Relaxed structures: I41/a CaWO4(101) on C2/c BiVO4(11-1)

1 cell of CaWO4(101) on 1 of BiVO4(11-1), with [010] along [101]; the film is strained by +1.9% and −2.0% in the plane and +0.3% along its normal. The learned potential PET-MAD placed the film on the substrate, for up to three pairs of terminations. DFT then relaxed up to 6 Å on each side of the interface, with the rest of the substrate held and the rest of the film rigid, and the same atoms of each slab alone.

The interface (8 Bi, 8 Ca, 64 O, 8 V and 8 W atoms), relaxed in r2SCAN+rVV10:
96
Lattice="5.1177 0 0 2.558 6.3216 0 0 0 50.4" pbc="T T F"
O 5.968 4.453 6.867
Bi 5.084 0.012 7.088
O 4.489 2.168 7.27
O 1.833 1.114 7.725
V 5.01 3.641 7.936
O 3.582 4.681 8.223
O 6.555 6.241 8.938
V 2.586 0.969 9.225
O 5.822 3.413 9.48
O 3.255 2.368 9.994
O 1.401 0.374 10.256
Bi 2.519 4.568 10.327
Bi 5.099 2.014 11.559
O 6.366 6.221 11.697
O 4.398 4.277 11.91
O 1.839 3.327 12.33
V 5.121 5.631 12.708
O 1.292 0.441 12.988
O 3.833 1.874 13.589
V 2.562 3.005 13.869
O 5.844 5.309 14.247
O 3.285 4.359 14.667
O 1.291 2.45 14.893
Bi 5.121 0.347 15.044
Bi 5.12 4.034 16.208
O 3.832 1.93 16.358
O 1.838 0.021 16.585
O 6.955 5.393 17.005
V 2.561 1.375 17.383
O 1.29 2.506 17.662
O 3.831 3.94 18.264
V 2.56 5.071 18.543
O 3.284 1.054 18.921
O 0.711 0.103 19.341
O 6.417 4.504 19.559
Bi 5.122 2.419 19.716
Bi 5.123 6.125 20.881
O 3.824 3.986 21.034
O 1.842 2.074 21.245
O 4.383 1.111 21.726
V 2.557 3.431 22.045
O 6.381 4.555 22.309
O 3.884 6.006 22.933
V 5.133 0.791 23.253
O 3.244 3.146 23.583
O 5.806 2.163 24.014
O 3.931 0.182 24.304
Bi 5.123 4.454 24.262
Ca 2.579 1.829 25.509
O 3.866 6.091 25.687
O 1.753 4.134 26.042
O 4.291 3.323 26.415
W 2.577 5.548 26.795
O 3.908 0.483 27.084
O 1.292 1.756 27.615
W 5.165 2.988 27.946
O 3.389 5.233 28.355
O 5.962 4.412 28.686
Ca 2.603 0.382 29.14
O 3.931 2.421 29.103
Ca 2.613 4.096 30.342
O 1.31 2.044 30.376
O 4.366 0.065 30.778
O 4.365 5.576 31.146
W 5.174 1.486 31.519
O 3.931 2.732 31.846
O 6.431 3.987 32.374
W 5.187 5.233 32.701
O 0.879 1.143 33.074
O 3.437 0.332 33.442
O 3.934 4.672 33.849
Ca 2.62 2.62 33.89
Ca 0.066 0.015 35.082
O 6.428 4.285 35.124
O 4.366 2.304 35.531
O 1.806 1.492 35.899
W 5.174 3.725 36.271
O 3.931 4.97 36.599
O 6.43 6.226 37.127
W 2.629 1.15 37.454
O 5.996 3.381 37.827
O 3.437 2.571 38.195
O 1.38 0.583 38.581
Ca 2.627 4.846 38.663
Ca 5.19 2.289 39.844
O 3.946 0.192 39.904
O 4.364 4.531 40.27
O 1.756 3.73 40.801
W 5.215 5.933 40.997
O 1.42 0.882 41.247
O 4.005 2.245 41.996
W 2.626 3.35 42.342
O 5.923 5.74 42.604
Ca 5.281 0.709 43.107
O 3.296 4.807 43.093
O 1.596 2.52 43.522

The strained slab of I41/a CaWO4(101) alone (8 Ca, 32 O and 8 W atoms), relaxed in r2SCAN+rVV10:
48
Lattice="5.1177 0 0 2.558 6.3216 0 0 0 32" pbc="T T F"
O 1.091 0.074 6.976
Ca 2.528 1.902 7.369
O 1.94 4.123 7.425
O 4.432 3.206 7.897
W 2.618 5.583 8.167
O 3.805 0.379 8.496
O 1.278 1.726 9.231
W 5.162 3 9.491
O 3.492 5.225 9.706
O 6.012 4.412 10.205
O 3.878 2.422 10.593
Ca 2.62 0.332 10.654
Ca 2.623 4.097 11.829
O 1.308 2.045 11.897
O 4.372 0.053 12.292
O 4.37 5.563 12.66
W 5.18 1.474 13.033
O 3.937 2.719 13.36
O 6.436 3.975 13.888
W 5.193 5.22 14.215
O 0.885 1.131 14.588
O 3.443 0.32 14.956
Ca 2.626 2.608 15.404
O 3.94 4.66 15.363
Ca 0.071 0.002 16.596
O 6.433 4.272 16.638
O 4.372 2.291 17.045
O 1.812 1.48 17.413
W 5.18 3.712 17.785
O 3.937 4.958 18.113
O 6.436 6.213 18.641
W 2.635 1.137 18.968
O 6.002 3.369 19.341
O 3.442 2.558 19.709
O 1.385 0.571 20.095
Ca 2.633 4.833 20.177
O 3.952 0.18 21.418
Ca 5.196 2.277 21.358
O 4.37 4.519 21.784
O 1.762 3.718 22.315
W 5.221 5.921 22.511
O 1.426 0.87 22.761
O 4.011 2.232 23.51
W 2.632 3.338 23.856
O 5.929 5.728 24.118
Ca 5.287 0.697 24.62
O 3.301 4.794 24.607
O 1.602 2.508 25.036
